Relaxed structures from a DFT study of interstitial C in In3AlAs4 (P-43m)

They can include metastable forms and reference structures, such as a clean host or a free molecule. Learned potentials proposed many of the starting structures, and made any amorphous part.

A periodic cell (Al6As24CIn18, charge +2), relaxed in r2SCAN+rVV10:
49
Lattice="-5.9727 -5.9727 5.9727 -5.9727 5.9727 5.9727 -5.9727 0 -11.9455" pbc="T T T"
As -7.373 1.364 -7.545
As -10.593 -1.498 -7.312
In -8.735 -2.905 -6.118
Al -5.964 0.009 -6.044
In -8.714 2.903 -5.937
As -10.18 -4.735 -4.75
As -7.351 -1.388 -4.553
As -10.469 1.463 -4.624
As -4.602 1.47 -4.633
In -11.87 -3.178 -3.205
In -3.189 -0.035 -3.07
In -11.832 3.089 -3.109
In -8.961 0.009 -3.015
In -14.718 0.076 -3.037
In -5.922 2.95 -2.941
As -10.517 -1.527 -1.58
As -13.186 1.475 -1.506
As -10.46 4.571 -1.464
As -4.63 -1.412 -1.377
As -7.421 1.428 -1.436
As -16.239 -1.258 -1.233
Al -11.84 -0.038 -0.083
In -8.966 -2.948 -0.022
C -16.906 0.004 0.007
Al -0.895 0.004 0.006
In -8.953 2.97 0.008
Al -6.042 0.044 0.073
As -13.223 -1.445 1.402
As -10.504 1.413 1.41
As -7.415 -1.452 1.47
As -7.469 4.559 1.481
As -1.765 -1.564 1.569
As -4.706 1.556 1.577
In -6.025 -3.031 3.049
In -8.944 0.022 2.989
In -11.935 2.983 2.967
In -14.698 -0.112 3.054
In -3.213 0.032 3.063
In -6.061 3.187 3.213
As -7.782 -4.407 4.446
As -10.587 -1.334 4.538
As -13.345 1.48 4.576
As -7.451 1.457 4.613
Al -12.015 -0.004 6.026
Al -6.004 0.014 5.996
In -9.175 2.867 5.985
In -9.18 -2.888 6.05
As -7.383 -1.505 7.368
As -10.594 1.319 7.533

A periodic cell (Al6As24CIn18, charge +4), relaxed in r2SCAN+rVV10:
49
Lattice="-5.9727 -5.9727 5.9727 -5.9727 5.9727 5.9727 -5.9727 0 -11.9455" pbc="T T T"
As -7.398 1.412 -7.398
In -9.063 2.964 -6.065
In -9.016 -2.645 -6.003
Al -5.998 0.058 -5.897
As -10.118 -4.819 -4.792
As -4.523 1.481 -4.556
As -7.358 -1.397 -4.49
As -10.514 1.409 -4.5
In -11.778 3.259 -3.241
In -8.888 0.049 -2.983
In -3.001 0.001 -2.956
In -12.1 -2.77 -2.781
In -5.744 2.823 -2.731
As -10.334 -1.476 -1.456
As -4.573 -1.447 -1.468
As -7.428 1.442 -1.376
As -10.644 4.439 -1.257
As -13.582 1.201 -1.068
Al -11.659 -0.046 -0.014
Al -5.952 -0.033 -0.021
In -8.851 -2.993 0.062
In -8.918 2.982 0.094
C -14.472 0.376 0.424
As -13.579 -1.118 1.263
As -7.351 -1.417 1.446
As -1.494 -1.337 1.37
As -4.551 1.445 1.36
As -7.414 4.598 1.441
As -10.442 1.412 1.489
In -3.024 0.083 2.943
In -6.07 2.899 2.873
In -5.967 -3.014 2.958
In -8.891 -0.026 3.004
In -11.932 2.937 2.969
In -14.994 -0.047 3.367
As -4.626 -1.32 4.449
As -4.639 4.427 4.421
As -7.392 -4.518 4.524
As -7.425 1.456 4.549
As -10.477 -1.361 4.581
As -13.306 1.434 4.603
Al -5.984 5.904 5.821
Al -5.986 0.074 5.945
In -8.978 3.011 5.927
In -8.944 -2.992 5.963
Al -11.904 0.014 6.044
As -7.358 -1.417 7.357
As -10.451 1.458 7.418
In -9.037 -0.113 8.919

A periodic cell (Al6As24CIn18), relaxed in r2SCAN+rVV10:
49
Lattice="-5.9727 -5.9727 5.9727 -5.9727 5.9727 5.9727 -5.9727 0 -11.9455" pbc="T T T"
In -9.077 0.017 -8.835
As -7.466 1.505 -7.391
As -10.575 -1.438 -7.244
Al -5.94 0.169 -5.995
In -9.029 3.084 -5.974
In -8.675 -2.703 -5.913
C -11.337 -4.669 -4.604
As -10.518 1.46 -4.549
As -7.248 -1.192 -4.431
In -12.001 -3.14 -3.189
In -5.937 -2.951 -2.991
In -3.043 0.026 -2.963
In -11.913 3.069 -3.046
In -9.008 0.063 -2.924
In -5.966 2.968 -2.941
In -14.993 0.04 -2.818
As -10.569 -1.513 -1.54
As -13.294 1.523 -1.452
As -10.527 4.651 -1.451
As -4.574 -1.394 -1.376
As -7.443 1.477 -1.37
As -7.323 -4.409 -1.303
Al -11.937 -0.021 -0.055
In -8.957 -2.85 0.038
In -9.013 3.054 0.023
Al -6.003 0.047 0.061
Al -0.34 0.068 0.181
As -15.584 0.948 0.826
As -10.473 -4.455 1.43
As -13.332 -1.452 1.448
As -10.537 1.427 1.414
As -1.643 -1.479 1.535
As -7.394 -1.374 1.521
As -4.587 1.472 1.502
As -7.455 4.556 1.487
In -9.002 0.035 3.038
In -6.001 -2.982 3.089
In -6.005 3.031 3.072
In -14.688 -0.003 3.186
As -7.548 -4.476 4.574
As -10.59 -1.378 4.585
As -7.461 1.455 4.6
As -4.723 4.659 4.685
In -9.041 -2.908 6.037
In -9.074 2.942 6.024
Al -11.976 0.016 6.077
Al -6.063 0.031 6.06
As -7.5 -1.367 7.496
As -10.571 1.417 7.517

A periodic cell (Al6As24CIn18, atomic moments summing to 1.1 μB), relaxed in r2SCAN+rVV10:
49
Lattice="-5.9727 -5.9727 5.9727 -5.9727 5.9727 5.9727 -5.9727 0 -11.9455" pbc="T T T"
As -7.509 1.467 -7.327
In -8.729 -2.76 -6.095
Al -5.957 0.112 -5.977
Al -12.018 0.039 -5.885
In -9.018 3.095 -5.926
As -9.746 -4.733 -4.733
As -4.488 1.462 -4.567
C -11.568 -4.529 -4.529
As -7.308 -1.309 -4.497
As -10.502 1.45 -4.542
In -12.139 -3.04 -3.046
In -8.978 0.019 -2.964
In -3.033 -0.017 -3
In -5.908 2.942 -2.959
In -11.899 3.047 -3.045
In -15.005 0.071 -2.829
As -10.56 -1.501 -1.525
As -13.264 1.485 -1.47
As -4.574 -1.4 -1.393
As -7.42 1.456 -1.411
As -10.524 4.602 -1.427
As -16.627 -1.253 -1.228
In -8.958 -2.909 -0.003
Al -11.91 -0.016 -0.032
Al -5.989 0.058 0.05
In -8.98 3.016 0.015
Al -0.339 0.171 0.175
As -13.265 -1.48 1.447
As -10.514 1.427 1.425
As -1.587 -1.463 1.508
As -7.418 -1.38 1.462
As -4.577 1.493 1.509
As -7.413 4.535 1.469
In -6.039 -2.97 3.033
In -8.97 0.033 3.027
In -11.922 2.998 2.984
In -3.082 0.009 3.073
In -5.964 3.072 3.11
In -14.656 -0.116 3.195
As -7.563 -4.481 4.516
As -10.556 -1.382 4.572
As -4.641 -1.424 4.632
As -7.431 1.466 4.593
As -13.284 1.506 4.657
In -9.019 -2.921 6.02
In -9.046 2.961 6.013
Al -11.94 0.014 6.069
As -7.53 -1.329 7.478
As -10.555 1.442 7.502

A periodic cell (Al6As24CIn18, charge -2), relaxed in r2SCAN+rVV10:
49
Lattice="-5.9727 -5.9727 5.9727 -5.9727 5.9727 5.9727 -5.9727 0 -11.9455" pbc="T T T"
As -7.448 1.502 -7.463
In -9.158 -2.89 -6.084
Al -5.998 0.068 -6.071
In -8.96 3.037 -5.924
As -7.559 -1.276 -4.735
As -10.511 -4.581 -4.59
As -10.595 1.472 -4.599
In -11.953 -2.99 -3.091
In -6.373 -2.917 -3.07
In -3.03 0.006 -3.076
In -11.979 3.104 -3.065
In -9.036 0.072 -3.04
In -14.685 -0.079 -2.767
C -7.837 -3.993 -1.832
As -4.687 -1.402 -1.585
As -10.716 -1.257 -1.527
As -7.458 1.478 -1.489
As -10.481 4.641 -1.501
As -13.328 1.599 -1.342
In -9.075 -2.905 -0.364
Al -6.028 0.026 -0.066
In -9.056 2.977 -0.01
Al -11.995 0.104 0.067
As -10.48 -4.484 1.273
As -7.572 -1.361 1.278
As -1.558 -1.43 1.319
As -4.559 1.419 1.383
As -13.424 -1.316 1.506
As -10.636 1.528 1.527
As -7.42 4.414 1.466
In -6.14 -3.163 2.562
In -11.942 -3.003 2.889
In -3.037 -0.017 2.983
In -8.998 0.055 2.96
In -5.998 2.895 3.013
In -14.791 0.318 3.154
As -4.762 -1.47 4.339
As -7.37 -4.585 4.424
As -10.448 -1.547 4.476
As -4.543 4.513 4.535
As -7.481 1.436 4.578
As -12.437 1.771 5.568
In -8.918 -3.088 5.892
Al -6.013 -0.018 5.911
In -9.226 2.92 5.889
Al -5.999 5.954 5.933
Al -11.666 -0.307 6.213
As -7.424 -1.458 7.342
As -10.237 1.229 7.614

A periodic cell (Al6As24CIn18, charge -1, atomic moments summing to 0.5 μB), relaxed in r2SCAN+rVV10:
49
Lattice="-5.9727 -5.9727 5.9727 -5.9727 5.9727 5.9727 -5.9727 0 -11.9455" pbc="T T T"
As -7.437 1.503 -7.462
In -9.115 -2.927 -6.061
Al -5.984 0.066 -6.075
In -8.967 3.04 -5.949
As -7.559 -1.262 -4.736
As -10.534 -4.576 -4.601
As -10.593 1.487 -4.598
In -11.97 -2.984 -3.1
In -6.354 -2.894 -3.124
In -3.044 -0.004 -3.054
In -5.98 2.962 -3.072
In -9.036 0.085 -3.041
In -11.961 3.091 -3.036
In -14.754 -0.028 -2.833
C -7.861 -4.016 -1.901
As -4.675 -1.449 -1.565
As -10.705 -1.271 -1.546
As -7.447 1.455 -1.474
As -10.468 4.64 -1.497
As -13.335 1.563 -1.364
In -9.095 -2.91 -0.37
Al -6.034 -0.026 -0.056
In -9.049 2.973 -0.019
Al -11.992 0.079 0.054
As -10.482 -4.492 1.285
As -7.542 -1.454 1.298
As -1.515 -1.415 1.352
As -4.587 1.405 1.379
As -13.418 -1.343 1.486
As -10.624 1.505 1.507
As -7.441 4.415 1.48
In -6.044 -3.033 2.802
In -8.99 0.012 2.942
In -3.018 0.021 2.961
In -5.99 2.906 3.018
In -14.812 0.278 3.09
As -4.677 -1.407 4.42
As -7.4 -4.578 4.451
As -10.465 -1.538 4.482
As -4.545 4.529 4.519
As -7.478 1.42 4.555
As -12.499 1.757 5.458
In -8.943 -3.074 5.915
Al -6.029 0.003 5.938
In -9.118 2.966 5.922
Al -5.999 5.959 5.919
Al -11.705 -0.326 6.211
As -7.446 -1.442 7.346
As -10.336 1.303 7.569

A periodic cell (Al6As24CIn18, charge +1, atomic moments summing to 0.5 μB), relaxed in r2SCAN+rVV10:
49
Lattice="-5.9727 -5.9727 5.9727 -5.9727 5.9727 5.9727 -5.9727 0 -11.9455" pbc="T T T"
As -7.358 1.356 -7.547
In -8.772 -2.915 -6.098
Al -5.954 0.001 -6.051
In -8.754 2.9 -5.974
As -10.15 -4.705 -4.741
As -7.352 -1.381 -4.564
As -10.46 1.446 -4.614
As -4.596 1.466 -4.629
In -11.849 -3.188 -3.216
In -3.183 -0.033 -3.066
In -11.833 3.077 -3.104
In -14.757 0.043 -3.019
In -8.96 0.001 -3.007
As -10.527 -1.525 -1.57
As -13.206 1.484 -1.52
As -10.449 4.561 -1.462
As -4.638 -1.41 -1.381
As -7.412 1.433 -1.437
As -16.2 -1.267 -1.242
Al -11.878 -0.038 -0.083
In -8.968 -2.944 -0.019
C -16.873 0.011 0.012
Al -0.844 -0.002 0
In -8.958 2.963 0.011
Al -6.041 0.05 0.077
As -13.251 -1.457 1.403
As -10.517 1.407 1.411
As -1.753 -1.57 1.545
As -7.418 -1.445 1.477
As -7.465 4.547 1.491
As -4.7 1.561 1.577
In -11.899 -3.004 3.014
In -14.744 -0.074 3.029
In -8.953 0.026 3.001
In -3.189 0.025 3.044
In -11.953 2.983 2.965
In -6.026 -3.035 3.06
In -6.024 3.203 3.236
As -7.782 -4.413 4.458
As -4.612 -1.478 4.613
As -10.592 -1.335 4.553
As -13.356 1.472 4.58
As -7.447 1.467 4.611
Al -12.028 0.002 6.032
Al -6.001 0.009 5.995
In -9.184 2.868 5.986
In -9.169 -2.881 6.058
As -7.373 -1.499 7.374
As -10.599 1.324 7.523

A periodic cell (Al6As24CIn18, charge +3, atomic moments summing to 0.6 μB), relaxed in r2SCAN+rVV10:
49
Lattice="-5.9727 -5.9727 5.9727 -5.9727 5.9727 5.9727 -5.9727 0 -11.9455" pbc="T T T"
In -8.84 0.079 -9.022
As -10.384 4.268 -7.511
As -10.479 -1.282 -7.422
As -7.257 1.381 -7.414
In -8.803 -2.735 -6.089
C -11.94 -4.824 -5.953
Al -11.947 0.073 -5.964
Al -11.947 5.168 -5.959
Al -5.848 0.011 -5.9
In -8.854 2.833 -5.943
As -10.683 -4.234 -4.716
As -13.408 -1.285 -4.504
As -7.348 -1.343 -4.478
As -10.49 1.407 -4.504
As -4.447 1.44 -4.425
As -13.499 4.248 -4.409
In -5.981 2.996 -2.971
In -12.062 -2.751 -2.857
In -8.94 0.033 -2.925
In -2.892 -0.035 -2.866
In -11.903 2.861 -2.868
As -4.517 -1.452 -1.392
As -10.471 -1.383 -1.351
As -7.381 1.47 -1.403
As -10.516 4.56 -1.448
As -13.425 1.39 -1.339
In -8.954 -3.033 0.005
Al -5.963 0 -0.041
In -8.954 3.018 -0.001
Al -11.952 -0.002 0.062
As -13.393 -1.454 1.414
As -7.438 -1.389 1.372
As -4.484 1.389 1.358
As -10.526 1.476 1.409
As -7.389 4.554 1.457
In -5.844 -2.752 2.872
In -15.023 -0.024 2.87
In -8.976 0.036 2.931
In -5.996 2.867 2.891
In -11.922 3.001 2.981
As -13.461 1.445 4.431
As -10.565 -1.339 4.49
As -7.421 1.407 4.513
As -7.22 -4.242 4.753
Al -12.066 0.014 5.909
In -9.056 2.828 5.955
In -9.112 -2.735 6.099
As -10.659 1.382 7.424
In -9.068 0.086 9.03

A periodic cell (Al6As24CIn18, atomic moments summing to 1 μB), relaxed in r2SCAN+rVV10:
49
Lattice="-5.9727 -5.9727 5.9727 -5.9727 5.9727 5.9727 -5.9727 0 -11.9455" pbc="T T T"
As -7.265 -1.295 -10.566
As -7.437 1.414 -7.467
In -8.954 -2.926 -6.086
Al -5.997 0.034 -5.995
In -8.973 2.981 -6.031
As -10.45 -4.488 -4.626
As -7.423 -1.408 -4.587
As -10.514 1.424 -4.592
As -4.58 1.466 -4.548
In -11.945 -3.035 -3.053
In -6.051 -3.01 -3.021
In -8.988 -0.013 -3.015
In -3.089 -0.037 -2.998
In -11.95 2.98 -3.044
In -14.677 -0.16 -2.84
As -10.58 -1.428 -1.479
As -7.435 1.425 -1.466
As -10.56 4.545 -1.456
As -4.633 -1.465 -1.428
As -13.264 1.443 -1.36
In -9.024 -2.971 -0.062
Al -11.909 -0.008 0.048
Al -6.025 0.013 -0.007
In -9.026 2.948 -0.045
As -13.396 -1.449 1.394
As -7.523 -1.372 1.385
As -4.544 1.418 1.377
As -7.53 4.5 1.412
As -10.526 1.429 1.462
In -6.206 -3.099 2.806
In -15 -0.043 2.908
In -3.018 -0.048 2.93
In -5.98 2.994 2.881
In -11.968 -2.946 3.005
In -9.03 0.003 3.04
As -4.641 -1.507 4.394
As -13.516 1.43 4.445
As -7.493 -4.565 4.52
As -7.357 1.424 4.474
As -10.633 -1.338 4.62
In -8.725 3.193 5.794
Al -5.904 -5.862 5.9
In -9.024 -2.952 5.921
Al -5.932 -0.011 5.903
Al -12.184 0.107 6.025
C -11.408 1.373 7.236
As -7.362 -1.471 7.312
As -9.72 1.86 7.805
As -10.535 -1.425 10.448

A periodic cell (Al6As24CIn18, atomic moments summing to 1 μB), relaxed in r2SCAN+rVV10:
49
Lattice="-5.9727 -5.9727 5.9727 -5.9727 5.9727 5.9727 -5.9727 0 -11.9455" pbc="T T T"
As -7.332 1.347 -8.223
As -10.482 -1.419 -7.369
As -10.361 4.408 -7.322
C -7.331 1.385 -6.379
In -8.85 -2.975 -5.993
In -8.812 2.863 -5.751
Al -6.069 0.117 -5.651
As -10.399 -4.54 -4.592
As -10.566 1.428 -4.458
As -7.43 -1.488 -4.382
As -4.472 1.437 -4.341
In -11.762 -2.777 -3.218
In -2.924 -0.053 -2.88
In -14.901 -0.041 -2.93
In -9.032 -0.029 -2.913
In -11.935 3.055 -2.912
As -4.545 -1.463 -1.377
As -13.321 1.411 -1.428
As -7.483 1.465 -1.424
As -10.541 -1.477 -1.32
As -10.641 4.672 -1.283
Al -6.055 -0.004 -0.051
Al -17.805 -0.065 0.013
In -9.016 3.045 0.027
In -8.96 -3.05 0.081
Al -11.971 -0.003 0.072
As -4.628 1.452 1.306
As -7.393 -1.452 1.445
As -10.517 1.43 1.457
As -7.384 4.53 1.472
As -13.379 -1.372 1.568
In -3.2 -0.177 2.702
In -5.949 -2.986 3.021
In -8.961 -0.027 2.972
In -5.905 3.005 2.997
In -11.93 -2.95 3.078
In -14.981 0.023 3.109
In -11.942 2.922 3.072
As -7.379 1.428 4.459
As -7.304 -4.596 4.588
As -10.468 -1.415 4.609
As -13.361 1.394 4.637
Al -5.957 0.084 5.928
In -8.941 2.889 5.946
In -8.888 -3.026 5.963
Al -11.915 -0.014 6.052
As -7.399 -1.335 7.309
As -7.373 4.455 7.323
As -10.48 1.408 7.472

A periodic cell (Al6As24CIn18), relaxed in r2SCAN+rVV10:
49
Lattice="-5.9727 -5.9727 5.9727 -5.9727 5.9727 5.9727 -5.9727 0 -11.9455" pbc="T T T"
As -7.297 -1.323 -10.614
As -7.449 1.395 -7.452
In -9.003 -2.975 -6.141
Al -6.013 0.02 -5.979
In -8.977 2.989 -6.031
As -13.189 -1.644 -4.726
As -10.411 -4.57 -4.618
As -7.487 -1.428 -4.621
As -10.542 1.441 -4.597
As -4.592 1.457 -4.529
In -14.543 -0.279 -3.055
In -11.886 -3.125 -3.024
In -6.114 -2.984 -3.023
In -3.09 -0.051 -2.995
In -9.009 -0.001 -3.037
In -11.979 2.988 -3.034
As -10.585 -1.428 -1.493
As -7.461 1.452 -1.483
As -10.567 4.558 -1.455
As -4.688 -1.439 -1.429
As -13.3 1.393 -1.411
In -9.05 -2.974 -0.058
Al -11.919 -0.003 0.034
Al -6.067 0.054 -0.007
In -9.024 2.98 -0.036
As -7.642 -1.263 1.348
As -13.37 -1.459 1.397
As -4.571 1.424 1.391
As -7.495 4.514 1.439
As -10.571 1.477 1.459
In -6.311 -2.978 2.719
In -3.013 -0.056 2.908
In -5.982 2.995 2.943
In -11.955 -2.927 3.029
In -14.922 -0.059 2.959
In -9.094 0.069 3.06
As -4.66 -1.501 4.346
As -7.46 -4.577 4.463
As -13.452 1.424 4.538
As -7.405 1.429 4.522
As -10.609 -1.33 4.666
In -8.848 3.164 5.81
In -9.012 -3.016 5.891
Al -5.915 -0.02 5.886
Al -12.06 0.138 6.15
C -11.313 1.529 7.321
As -9.653 1.894 8.07
As -10.448 -1.406 10.383
Al -11.842 0.072 11.82

A periodic cell (Al6As24CIn18, charge -1, atomic moments summing to 0.5 μB), relaxed in r2SCAN+rVV10:
49
Lattice="-5.9727 -5.9727 5.9727 -5.9727 5.9727 5.9727 -5.9727 0 -11.9455" pbc="T T T"
In -8.825 0.005 -9.038
As -7.357 1.506 -7.47
In -9.161 2.86 -6.117
In -9.046 -2.903 -5.918
Al -6.007 0.126 -5.933
C -10.657 1.429 -5.578
As -13.255 4.517 -4.616
As -10.572 -4.498 -4.532
As -7.466 -1.308 -4.523
As -4.559 1.461 -4.462
As -11.012 0.966 -3.772
In -14.812 0.101 -3.096
In -5.984 -2.889 -3.03
In -11.949 -2.831 -3.043
In -2.951 0.024 -2.981
In -11.905 3.154 -2.783
In -8.842 0.075 -2.743
As -4.512 -1.397 -1.438
As -13.464 1.534 -1.35
As -10.513 -1.444 -1.335
As -7.291 1.535 -1.295
As -10.475 4.724 -1.318
In -8.978 -3.037 0.024
Al -12.082 -0.031 -0.019
Al -5.892 0.033 0.041
In -9 3.018 0.023
As -13.546 -1.523 1.367
As -7.392 -1.427 1.377
As -10.63 1.445 1.364
As -4.441 1.48 1.417
As -7.398 4.619 1.362
In -9.025 0.021 2.844
In -5.941 -3.023 2.878
In -14.934 0.049 2.938
In -5.921 3.09 2.888
In -11.984 -2.901 2.969
As -4.477 -1.464 4.348
As -7.472 1.512 4.283
As -7.368 -4.505 4.506
As -10.49 -1.399 4.49
As -13.369 1.484 4.477
Al -5.867 0.162 5.545
Al -11.933 0.037 5.873
In -8.892 2.991 5.905
In -8.88 -2.904 5.959
As -7.261 -1.249 7.216
As -10.479 1.436 7.287
As -10.45 -1.314 10.377
Al -11.889 0.029 11.865

A periodic cell (Al6As24CIn18, atomic moments summing to 1 μB), relaxed in r2SCAN+rVV10:
49
Lattice="-5.9727 -5.9727 5.9727 -5.9727 5.9727 5.9727 -5.9727 0 -11.9455" pbc="T T T"
In -8.875 0.02 -9.035
As -7.338 1.481 -7.495
In -9.082 2.923 -6.192
In -9.056 -2.923 -5.945
Al -5.979 0.128 -5.94
C -10.574 1.453 -5.586
As -7.429 -1.36 -4.572
As -10.561 -4.514 -4.545
As -4.55 1.464 -4.468
As -10.653 1.31 -3.749
In -11.942 -2.86 -3.066
In -5.981 -2.931 -3.028
In -2.966 0.017 -2.977
In -12.101 3.23 -2.761
In -8.743 -0.113 -2.703
As -4.539 -1.4 -1.449
As -13.479 1.486 -1.369
As -10.531 -1.47 -1.346
As -7.306 1.514 -1.314
As -10.5 4.682 -1.346
In -8.96 -3.037 0.024
Al -12.047 -0.018 -0.01
Al -5.884 0.047 0.044
In -9.01 3.003 0.011
As -13.515 -1.516 1.358
As -7.387 -1.415 1.376
As -10.599 1.431 1.38
As -4.45 1.513 1.418
As -7.426 4.607 1.363
In -5.963 -3.005 2.897
In -14.946 0.02 2.93
In -9.006 0.002 2.873
In -5.967 3.07 2.892
In -11.982 -2.919 2.969
As -7.465 1.492 4.336
As -4.501 -1.444 4.38
As -7.385 -4.499 4.513
As -10.511 -1.392 4.497
As -13.387 1.46 4.471
Al -5.861 0.172 5.633
In -8.885 -2.882 5.943
Al -11.957 0.033 5.89
In -8.945 2.978 5.89
As -7.265 -1.245 7.246
As -10.512 1.442 7.305
As -7.362 4.54 7.298
In -8.891 0.079 8.84
As -10.495 -1.321 10.374
Al -11.908 0.039 11.873

A periodic cell (Al12As48CIn36, charge +2), relaxed in r2SCAN+rVV10:
97
Lattice="5.9727 11.9455 5.9727 5.9727 5.9727 -11.9455 -5.9727 11.9455 -5.9727" pbc="T T T"
As 1.447 16.489 -13.436
As 4.513 25.332 -13.347
In 3.007 14.907 -11.996
Al 0.017 17.9 -11.985
In 2.949 20.905 -11.977
Al 5.953 23.883 -11.953
As 4.552 10.456 -10.584
As 1.463 13.353 -10.556
As 4.521 16.476 -10.552
As 7.296 19.377 -10.574
As -1.397 16.468 -10.545
As 1.421 19.329 -10.546
As 4.496 22.472 -10.547
In 5.984 8.769 -9.167
In 8.77 17.877 -9.066
In 3.014 11.902 -9.002
In 8.95 11.94 -8.962
In -2.8 12.054 -9.035
In 5.925 14.888 -9.011
In 0.127 14.994 -9.007
In 2.99 17.922 -8.986
In 0.002 20.881 -8.978
In 5.894 20.912 -8.974
In 2.949 23.88 -8.968
In 5.971 26.891 -8.998
As 4.562 7.34 -7.478
As 7.359 10.396 -7.543
As 10.202 19.466 -7.548
As 7.303 22.527 -7.46
As 1.468 10.475 -7.434
As 4.529 13.336 -7.433
As -1.257 13.387 -7.438
As 1.46 16.539 -7.365
As 7.31 16.456 -7.429
As 4.504 19.352 -7.398
As 1.402 22.451 -7.405
As 4.511 25.342 -7.443
Al 5.924 11.821 -6.065
In -2.751 15.015 -6.088
In 3.017 8.9 -6.02
C -4.947 11.935 -5.984
Al 0.115 11.924 -5.982
In 8.75 14.795 -6.012
In 3.001 14.914 -5.997
Al 5.918 17.904 -5.987
Al 11.066 17.902 -5.993
In 2.939 20.899 -5.967
In 8.782 21.002 -5.971
Al 5.935 23.942 -6.003
In -2.79 8.856 -5.863
Al 0.038 17.986 -5.926
As -4.245 13.185 -4.754
As 1.476 7.327 -4.578
As 4.527 10.456 -4.57
As 7.272 13.244 -4.56
As 7.345 19.333 -4.557
As 4.562 22.44 -4.592
As -1.257 10.464 -4.53
As 1.473 13.367 -4.535
As -1.363 16.528 -4.505
As 4.515 16.484 -4.546
As 10.192 16.329 -4.447
As 1.389 19.46 -4.421
In 0.012 2.955 -2.968
In 3.035 5.937 -2.99
In 0.134 8.874 -2.952
In 3.012 11.909 -2.994
In 0.05 14.924 -2.986
In 5.905 14.877 -3.012
In 2.954 17.916 -2.995
In 5.961 20.906 -2.992
In -2.785 11.823 -2.941
In 8.79 17.914 -2.897
In -0.023 21.058 -2.801
As -1.399 7.365 -1.455
As 4.579 19.29 -1.457
As 1.46 4.493 -1.422
As 4.563 7.388 -1.426
As 1.474 10.499 -1.404
As 4.524 13.342 -1.404
As -1.408 13.403 -1.429
As 7.308 16.404 -1.392
As 1.43 16.494 -1.412
As 1.71 22.624 -1.244
Al 0.022 5.939 -0.017
In 3.025 8.932 0.025
Al -0.021 11.914 -0.034
Al 5.961 11.919 0.011
In 2.971 14.915 0.004
In 8.95 14.918 0.006
Al 5.947 17.86 0.033
As 1.432 7.378 1.41
As 1.421 19.363 1.396
As 4.534 10.534 1.48
As 7.397 13.338 1.455
As 4.524 16.449 1.459
In 2.977 17.919 2.976

A periodic cell (Al12As48CIn36, atomic moments summing to 1 μB), relaxed in r2SCAN+rVV10:
97
Lattice="5.9727 11.9455 5.9727 5.9727 5.9727 -11.9455 -5.9727 11.9455 -5.9727" pbc="T T T"
In 0.034 14.94 -14.921
In 2.997 17.94 -14.918
As 4.53 13.366 -13.362
As 1.443 16.508 -13.357
As 4.525 19.378 -13.346
In 3.01 8.943 -11.945
Al 0.071 11.938 -11.884
Al 5.962 11.936 -11.94
In 2.995 14.941 -11.932
Al -0.025 17.918 -11.95
Al 5.938 17.921 -11.926
In 2.932 20.938 -11.943
As -1.475 16.49 -10.55
As 4.544 10.508 -10.506
As 1.447 13.393 -10.488
As 7.385 13.374 -10.516
As 4.533 16.497 -10.486
As 1.405 19.347 -10.522
As 4.596 22.411 -10.531
In 2.96 11.925 -8.969
In -2.97 11.954 -8.966
In -0.039 14.944 -8.985
In 2.956 17.926 -8.951
In 8.957 23.881 -8.951
In 5.972 9.002 -8.894
In 8.898 11.948 -8.918
In 5.955 14.908 -8.948
In 6.008 20.866 -8.949
In 3.242 23.751 -8.755
As 4.514 7.383 -7.414
As 1.399 10.502 -7.409
As -1.434 13.39 -7.398
As 4.454 13.388 -7.438
As 1.357 16.52 -7.417
As 7.4 16.48 -7.401
As 4.542 19.339 -7.406
As 7.413 22.446 -7.387
As 1.412 22.459 -7.419
As 7.316 10.617 -7.289
As 4.666 25.346 -7.288
In 9.237 15.152 -6.112
In 2.916 8.897 -5.99
In -2.981 8.971 -5.974
Al -0.007 11.947 -5.976
Al -5.871 12.043 -5.95
In -2.955 14.984 -5.968
In 2.92 14.954 -6.017
Al -0.033 17.95 -5.965
Al 5.976 17.92 -5.97
In 2.992 20.91 -5.985
Al 5.755 12.02 -5.869
As 1.373 7.35 -4.56
C 6.472 13.296 -4.625
As 4.472 16.529 -4.599
As 7.404 19.341 -4.55
As 1.435 19.36 -4.566
As 4.418 10.448 -4.536
As -1.433 10.527 -4.538
As 1.41 13.382 -4.543
As -4.492 13.467 -4.499
As -1.438 16.536 -4.508
As 10.659 16.62 -4.514
As 4.552 22.462 -4.549
As 8.198 13.765 -4.166
In 5.749 14.816 -3.106
In 2.971 5.98 -2.996
In -0.026 8.934 -2.996
In 5.939 8.965 -3.014
In 2.92 11.91 -2.969
In -0.019 14.935 -2.984
In 2.96 17.933 -2.985
In 8.921 17.877 -2.986
In 0.039 20.924 -3.009
In 5.954 20.883 -2.991
As 7.297 16.396 -1.532
As -1.377 19.332 -1.477
As 1.421 4.549 -1.431
As 4.518 7.421 -1.434
As 1.363 10.499 -1.409
As 4.479 13.32 -1.394
As 1.421 16.486 -1.427
As 4.528 19.335 -1.425
As 1.444 22.489 -1.423
In 8.91 14.938 -0.055
In 2.962 8.969 0.001
Al 5.978 11.947 0.006
In 2.963 14.926 0.015
Al 0.019 17.925 0.011
Al 5.955 17.86 -0.038
As 4.549 10.51 1.421
As 1.436 13.343 1.433
As 7.406 13.373 1.422
As 4.528 16.477 1.427
As 1.441 19.349 1.432
In 3.003 11.939 2.99
In 5.973 14.933 2.977
As 4.57 13.369 4.545
